Relaxed crystal structures

K2TlYO4 (P2/m), relaxed in r2SCAN:
{"group": "P2/m", "cell": {"a": 5.953, "b": 3.452, "c": 6.536, "beta": 108.31}, "sites": [["Tl", "1a", 0, 0, 0], ["Y", "1e", 0.5, 0.5, 0], ["K", "1f", 0, 0.5, 0.5], ["K", "1g", 0.5, 0, 0.5], ["O", "2m", 0.7206, 0, 0.193], ["O", "2n", 0.2333, 0.5, 0.1939]]}

KTlO2 (I-42d), relaxed in r2SCAN:
{"group": "I-42d", "cell": {"a": 6.227, "c": 7.728}, "sites": [["Tl", "4a", 0, 0, 0], ["K", "4b", 0, 0, 0.5], ["O", "8d", 0.1839, 0.25, 0.125]]}

TlSr2O3Cl (P-6m2), relaxed in r2SCAN:
{"group": "P-6m2", "cell": {"a": 4.086, "c": 9.606}, "sites": [["Tl", "1a", 0, 0, 0], ["O", "1c", "1/3", "2/3", 0], ["O", "2g", 0, 0, 0.2197], ["Sr", "2h", "1/3", "2/3", 0.2772], ["Cl", "1f", "2/3", "1/3", 0.5]]}

TlSr2O3Br (P-6m2), relaxed in r2SCAN:
{"group": "P-6m2", "cell": {"a": 4.121, "c": 9.84}, "sites": [["Tl", "1a", 0, 0, 0], ["O", "1c", "1/3", "2/3", 0], ["O", "2g", 0, 0, 0.2138], ["Sr", "2h", "1/3", "2/3", 0.2679], ["Br", "1f", "2/3", "1/3", 0.5]]}
